Relaxed surfaces of ZrMnNi4 (F-43m)

Miller indices refer to the conventional cell with roughly a = 6.7 Å. A slab's termination, or an adsorbate's site, needn't be the most stable one. Unless it was free, the lattice is the bulk crystal's, which may come from another functional.

A (111) slab (2 Mn, 8 Ni and 2 Zr atoms, net moment 10.3 μB), relaxed in RPBE with the first 6 atoms held:
12
Lattice="4.8469 0 0 -2.4234 4.1975 0 0 0 21.434" pbc="T T F"
Mn 2.423 1.399 6.439
Ni 0 2.798 6.687
Zr 0 0 7.362
Ni 2.423 0.009 8.727
Ni 1.219 2.094 8.727
Ni 3.627 2.094 8.727
Mn 0 0 10.237
Ni 2.423 1.399 10.692
Zr 0 2.798 11.251
Ni 1.195 0.69 12.588
Ni 3.652 0.69 12.588
Ni 2.423 2.817 12.588

A (111) slab (2 Mn, 8 Ni and 2 Zr atoms, net moment 10.3 μB), relaxed in RPBE with the first 6 atoms held:
12
Lattice="4.8469 0 0 -2.4234 4.1975 0 0 0 21.434" pbc="T T F"
Ni 1.194 0.689 6.359
Ni 3.653 0.689 6.359
Ni 2.423 2.819 6.359
Zr 0 2.798 7.737
Ni 2.423 1.399 8.241
Mn 0 0 8.727
Ni 2.423 0.006 10.225
Ni 1.217 2.096 10.225
Ni 3.63 2.096 10.225
Zr 0 0 11.583
Ni 0 2.798 12.263
Mn 2.423 1.399 12.514

A (111) slab with N added as an adsorbate (6 Mn, 1 N, 24 Ni and 6 Zr atoms, net moment 29.8 μB), relaxed in RPBE with the first 18 atoms held:
37
Lattice="0 8.395 0 -7.2703 4.1975 0 0 0 21.434" pbc="T T F"
Ni -1.194 0.689 6.359
Ni -2.423 2.819 6.359
Ni -6.076 4.887 6.359
Ni -3.617 4.887 6.359
Ni -1.229 4.887 6.359
Ni -4.847 7.016 6.359
Ni 0 7.016 6.359
Ni -6.041 9.084 6.359
Ni -3.653 9.084 6.359
Zr -4.847 2.798 7.737
Zr 0 2.798 7.737
Zr -2.423 6.996 7.737
Ni -2.423 1.399 8.241
Ni -4.847 5.597 8.241
Ni 0 5.597 8.241
Mn 0 0 8.727
Mn -2.423 4.198 8.727
Mn -4.847 8.395 8.727
Ni -3.606 2.098 10.223
Ni -1.189 2.119 10.155
Ni -4.835 4.205 10.225
Ni -6.036 6.301 10.246
Ni -3.625 6.303 10.182
Ni -1.184 6.301 10.225
Ni -7.235 8.408 10.227
Ni -2.399 8.406 10.234
Ni -6.035 10.484 10.21
Zr -2.418 4.209 11.559
Zr -4.791 8.398 11.592
Zr -0.041 8.411 11.701
Ni -0.074 2.857 12.31
Ni -2.495 6.903 12.253
Ni -4.821 11.171 12.252
Mn -4.771 5.579 12.483
Mn -7.227 9.752 12.471
Mn -2.465 1.508 12.56
N -0.757 1.343 13.111

A (111) slab (6 Mn, 24 Ni and 6 Zr atoms, net moment 30.9 μB), relaxed in RPBE with the first 18 atoms held:
36
Lattice="0 8.395 0 -7.2703 4.1975 0 0 0 21.434" pbc="T T F"
Ni -1.194 0.689 6.359
Ni -2.423 2.819 6.359
Ni -6.076 4.887 6.359
Ni -3.617 4.887 6.359
Ni -1.229 4.887 6.359
Ni -4.847 7.016 6.359
Ni 0 7.016 6.359
Ni -6.041 9.084 6.359
Ni -3.653 9.084 6.359
Zr -4.847 2.798 7.737
Zr 0 2.798 7.737
Zr -2.423 6.996 7.737
Ni -2.423 1.399 8.241
Ni -4.847 5.597 8.241
Ni 0 5.597 8.241
Mn 0 0 8.727
Mn -2.423 4.198 8.727
Mn -4.847 8.395 8.727
Ni -1.22 2.094 10.228
Ni -4.85 4.203 10.225
Ni -0.003 4.203 10.224
Ni -6.056 6.292 10.227
Ni -3.643 6.293 10.224
Ni -1.208 6.292 10.226
Ni -2.425 8.401 10.226
Ni -6.067 10.489 10.225
Ni -3.632 10.49 10.224
Zr -2.427 4.197 11.581
Zr -4.848 8.394 11.578
Zr -0.005 8.395 11.579
Ni -0.006 2.803 12.264
Ni -2.43 6.988 12.263
Ni -4.851 11.19 12.261
Mn -2.426 1.401 12.516
Mn -4.847 5.597 12.515
Mn 0 5.594 12.515
